Relaxed structures from a DFT study of a free-standing (001) film of 8 cation layers cut from monoclinic (P21/c) ZrO2; with 2 H2O taken up on each face per 27 Å² cell

They can include metastable forms, forms that only their symmetry keeps from distorting, and reference structures, such as a clean host or a free molecule. Many lattices were held, and may come from another functional. Learned potentials proposed many of the starting structures, and made any amorphous part.

A film (8 H, 36 O and 16 Zr atoms), relaxed in r2SCAN+rVV10:
60
Lattice="5.1297 0 0 0 5.2336 0 0 0 36.7" pbc="T T F"
O 2.293 1.22 6.979
H 4.326 4.006 7.014
H 1.328 1.336 7.076
H 2.696 2.106 7.058
O 3.892 3.775 7.842
O 4.732 1.207 8.145
H 0.631 5.159 8.398
O 1.26 4.434 8.664
Zr 3.133 0.264 8.984
Zr 0.09 2.776 9.376
O 1.895 1.81 9.635
O 3.677 4.007 10.383
O 4.161 1.302 10.656
O 0.834 3.459 11.339
Zr 2.576 2.423 11.607
Zr 4.822 5.02 12.03
O 1.439 0.85 12.274
O 3.244 3.897 13.013
O 3.738 1.365 13.24
O 0.421 4.41 13.967
Zr 2.174 0.236 14.222
Zr 4.394 2.846 14.64
O 1.019 1.799 14.89
O 2.825 3.984 15.63
O 3.321 1.282 15.846
O 5.125 3.464 16.587
Zr 1.751 2.418 16.834
Zr 3.976 5.034 17.254
O 0.601 0.847 17.499
O 2.403 3.9 18.244
O 2.902 1.37 18.454
O 4.704 4.422 19.199
Zr 1.33 0.236 19.445
Zr 3.553 2.852 19.864
O 0.178 1.803 20.112
O 1.982 3.985 20.853
O 2.479 1.283 21.069
O 4.284 3.468 21.808
Zr 0.908 2.419 22.059
Zr 3.128 5.029 22.477
O 4.881 0.854 22.734
O 1.565 3.897 23.458
O 2.058 1.363 23.687
O 3.864 4.407 24.424
Zr 0.481 0.236 24.67
Zr 2.726 2.836 25.093
O 4.466 1.794 25.363
O 1.139 3.949 26.043
O 1.623 1.243 26.317
O 3.405 3.439 27.065
Zr 0.08 2.471 27.324
Zr 2.166 4.984 27.717
O 4.039 0.814 28.037
H 4.668 0.087 28.303
O 0.567 4.039 28.555
O 1.407 1.471 28.86
H 2.6 3.134 29.639
H 3.969 3.904 29.625
H 0.972 1.238 29.686
O 3.004 4.02 29.721

A film (8 H, 36 O and 16 Zr atoms), relaxed in r2SCAN+rVV10:
60
Lattice="5.1297 0 0 0 5.2336 0 0 0 36.8" pbc="T T F"
O 2.297 1.212 7.021
H 1.332 1.327 7.119
H 2.7 2.097 7.102
H 4.329 3.997 7.056
O 3.896 3.765 7.883
O 4.736 1.197 8.186
H 0.634 5.15 8.441
O 1.263 4.424 8.708
Zr 3.136 0.253 9.026
Zr 0.093 2.765 9.417
O 1.899 1.799 9.675
O 3.68 3.995 10.425
O 4.164 1.288 10.697
O 0.836 3.443 11.381
Zr 2.578 2.406 11.648
Zr 4.823 5.004 12.071
O 1.442 0.832 12.314
O 3.246 3.879 13.055
O 3.741 1.347 13.281
O 0.422 4.393 14.009
Zr 2.176 0.217 14.263
Zr 4.397 2.827 14.681
O 1.023 1.782 14.929
O 2.827 3.965 15.671
O 3.325 1.262 15.886
O 5.127 3.442 16.63
Zr 1.754 2.398 16.875
Zr 3.979 5.013 17.294
O 0.605 0.826 17.538
O 2.405 3.882 18.286
O 2.905 1.352 18.495
O 4.706 4.408 19.242
Zr 1.333 0.221 19.486
Zr 3.556 2.837 19.906
O 0.183 1.791 20.152
O 1.986 3.973 20.896
O 2.483 1.271 21.11
O 4.286 3.452 21.852
Zr 0.911 2.404 22.101
Zr 3.136 5.021 22.518
O 4.89 0.837 22.769
O 1.565 3.889 23.505
O 2.061 1.358 23.729
O 3.866 4.406 24.465
Zr 0.491 0.218 24.717
Zr 2.712 2.848 25.135
O 4.472 1.791 25.396
O 1.159 3.972 26.109
O 1.641 1.258 26.352
O 3.435 3.466 27.089
Zr 0.04 2.373 27.354
Zr 2.311 5.057 27.739
O 4.044 0.823 28.02
H 5.002 4.804 28.434
O 0.51 4.06 28.651
O 1.428 1.503 28.918
H 2.478 3.085 29.638
H 0.944 1.22 29.701
H 3.86 3.812 29.779
O 2.9 3.962 29.764

A film (8 H, 36 O and 16 Zr atoms), relaxed in r2SCAN+rVV10:
60
Lattice="5.1297 0 0 0 5.2336 0 0 0 37.6" pbc="T T F"
H 2.222 0.596 7.023
O 2.092 1.153 7.797
H 1.116 1.192 7.962
H 3.344 3.14 8.318
O 3.937 3.816 8.668
O 4.703 1.22 8.951
H 0.632 5.091 9.193
O 1.263 4.415 9.538
Zr 3.14 0.251 9.817
Zr 0.085 2.769 10.207
O 1.902 1.804 10.436
O 3.686 4.012 11.243
O 4.167 1.292 11.481
O 0.838 3.431 12.175
Zr 2.579 2.405 12.435
Zr 4.826 5.001 12.865
O 1.45 0.825 13.098
O 3.247 3.868 13.853
O 3.745 1.338 14.072
O 0.427 4.384 14.798
Zr 2.179 0.209 15.055
Zr 4.399 2.82 15.475
O 1.023 1.77 15.726
O 2.829 3.958 16.467
O 3.326 1.256 16.684
O 0.003 3.442 17.42
Zr 1.755 2.389 17.673
Zr 3.979 5.004 18.093
O 0.602 0.825 18.345
O 2.407 3.872 19.085
O 2.905 1.342 19.299
O 4.711 4.389 20.037
Zr 1.332 0.211 20.29
Zr 3.556 2.827 20.709
O 0.178 1.773 20.963
O 1.986 3.96 21.698
O 2.481 1.259 21.918
O 4.291 3.451 22.652
Zr 0.911 2.396 22.907
Zr 3.131 5.007 23.326
O 4.88 0.84 23.588
O 1.566 3.879 24.308
O 2.059 1.346 24.539
O 3.867 4.388 25.273
Zr 0.482 0.224 25.522
Zr 2.726 2.821 25.945
O 4.465 1.779 26.219
O 1.141 3.939 26.896
O 1.624 1.234 27.171
O 3.407 3.433 27.918
Zr 0.081 2.464 28.178
Zr 2.168 4.977 28.571
O 4.04 0.809 28.895
H 4.669 0.082 29.16
O 0.569 4.033 29.408
O 1.408 1.465 29.714
H 0.973 1.233 30.54
H 2.601 3.131 30.496
H 3.97 3.9 30.483
O 3.005 4.016 30.577
